Relaxed structures: I41/amd LuVO4(110) on I41/amd YVO4(110)

1 cell of LuVO4(110) on 1 of YVO4(110), with [1-1-1] along [1-1-1]; the film is strained by +2.3% and +1.4% in the plane and −2.8% along its normal. The learned potential PET-MAD placed the film on the substrate, for up to three pairs of terminations. DFT then relaxed up to 6 Å on each side of the interface, with the rest of the substrate held and the rest of the film rigid, and the same atoms of each slab alone.

The interface (8 Lu, 64 O, 16 V and 8 Y atoms), relaxed in r2SCAN+rVV10:
96
Lattice="5.9249 0 0 -2.5927 5.3275 0 0 0 53.76" pbc="T T F"
O 4.615 1.211 7.443
O -1.274 4.115 7.435
V -1.297 2.665 8.306
Y 2.96 0.001 8.535
O 3.195 2.297 9.256
O 0.129 3.033 9.266
O 1.379 0.421 10.027
O 1.947 4.912 10.033
V 0 0.001 10.944
Y 1.666 2.664 10.891
O -0.196 1.411 11.865
O 3.533 3.914 11.858
O 2.764 1.415 12.512
O 0.569 3.912 12.514
V 2.962 0 13.444
Y -1.296 2.664 13.444
O 4.33 0.435 14.373
O -0.998 4.892 14.373
O 0.298 2.228 15.027
O 3.034 3.099 15.027
Y 0 0 15.956
V 1.666 2.664 15.956
O 1.873 1.244 16.884
O 1.459 4.084 16.884
O 4.836 1.244 17.539
O -1.504 4.084 17.539
Y 2.962 0 18.467
V -1.296 2.664 18.467
O 3.261 2.228 19.396
O 0.071 3.099 19.396
O 1.368 0.435 20.05
O 1.964 4.892 20.05
V 0 0 20.979
Y 1.666 2.664 20.979
O -0.209 1.415 21.908
O 3.541 3.912 21.908
O 2.754 1.417 22.568
O 0.577 3.909 22.569
Y 4.627 2.663 23.497
V 0.369 5.327 23.492
O 4.325 0.435 24.419
O -0.997 4.891 24.418
O 0.306 2.226 25.09
O 3.023 3.098 25.089
V 1.665 2.661 26.023
Y 3.331 5.325 26.001
O 1.89 1.239 26.944
O 1.44 4.082 26.946
O 4.805 1.236 27.555
O -1.476 4.085 27.554
V 4.626 2.66 28.475
Lu 0.367 5.324 28.453
O 3.248 2.219 29.384
O 0.077 3.102 29.387
O 1.366 0.445 29.935
O 1.959 4.876 29.936
Lu 1.664 2.659 30.858
V 3.329 5.323 30.852
O -0.214 1.419 31.774
O 3.541 3.897 31.77
O 2.742 1.419 32.336
O 0.589 3.897 32.34
Lu 4.624 2.658 33.254
V 0.367 5.323 33.252
O 4.281 0.492 34.215
O -0.963 4.831 34.206
O 0.331 2.168 34.686
O 2.987 3.153 34.681
V 1.661 2.66 35.64
Lu 3.329 5.324 35.638
O 1.804 1.251 36.595
O 1.526 4.068 36.598
O 4.769 1.248 37.073
O -1.435 4.066 37.064
V 4.626 2.659 38.025
Lu 0.365 5.322 38.027
O 3.296 2.167 38.979
O 0.022 3.156 38.988
O 1.321 0.489 39.454
O 1.997 4.832 39.459
Lu 1.662 2.66 40.411
V 3.327 5.324 40.413
O -0.225 1.408 41.342
O 3.551 3.91 41.34
O 2.743 1.403 41.909
O 0.586 3.913 41.917
V 0.366 5.323 42.832
Lu 4.624 2.659 42.885
O 4.34 0.436 43.741
O -1.018 4.886 43.74
O 0.226 2.299 44.431
O 3.09 3.025 44.422
Lu 5.922 0.001 45.132
V 1.664 2.661 45.389
O 1.595 1.2 46.24
O 1.736 4.12 46.244

The strained slab of I41/amd LuVO4(110) alone (8 Lu, 32 O and 8 V atoms), relaxed in r2SCAN+rVV10:
48
Lattice="5.9249 0 0 -2.5927 5.3275 0 0 0 32" pbc="T T F"
O 4.547 1.19 6.672
O -1.221 4.122 6.667
V 4.623 2.657 7.521
Lu 0.363 5.32 7.753
O 3.189 2.299 8.476
O 0.126 3.019 8.482
O 1.382 0.447 9.126
O 1.935 4.87 9.129
Lu 1.66 2.657 9.991
V 3.326 5.321 10.028
O 3.545 3.91 10.946
O -0.222 1.401 10.951
O 2.745 1.416 11.497
O 0.581 3.896 11.502
Lu 4.621 2.656 12.423
V 0.364 5.321 12.421
O 4.278 0.49 13.384
O -0.965 4.829 13.375
O 0.328 2.166 13.855
O 2.985 3.151 13.85
V 1.659 2.658 14.809
Lu 3.326 5.322 14.807
O 1.801 1.249 15.764
O 1.523 4.066 15.767
O 4.767 1.246 16.242
O -1.437 4.064 16.233
V 4.623 2.657 17.194
Lu 0.362 5.32 17.196
O 3.293 2.165 18.148
O 0.02 3.154 18.157
O 1.319 0.487 18.623
O 1.994 4.83 18.628
Lu 1.66 2.658 19.58
V 3.325 5.321 19.582
O -0.227 1.405 20.511
O 3.549 3.908 20.508
O 2.741 1.4 21.078
O 0.583 3.91 21.086
V 0.364 5.321 22.001
Lu 4.622 2.657 22.054
O 4.337 0.434 22.91
O -1.021 4.884 22.909
O 0.224 2.297 23.599
O 3.088 3.022 23.591
Lu 3.327 5.326 24.301
V 1.661 2.659 24.558
O 1.592 1.197 25.409
O 1.733 4.118 25.413
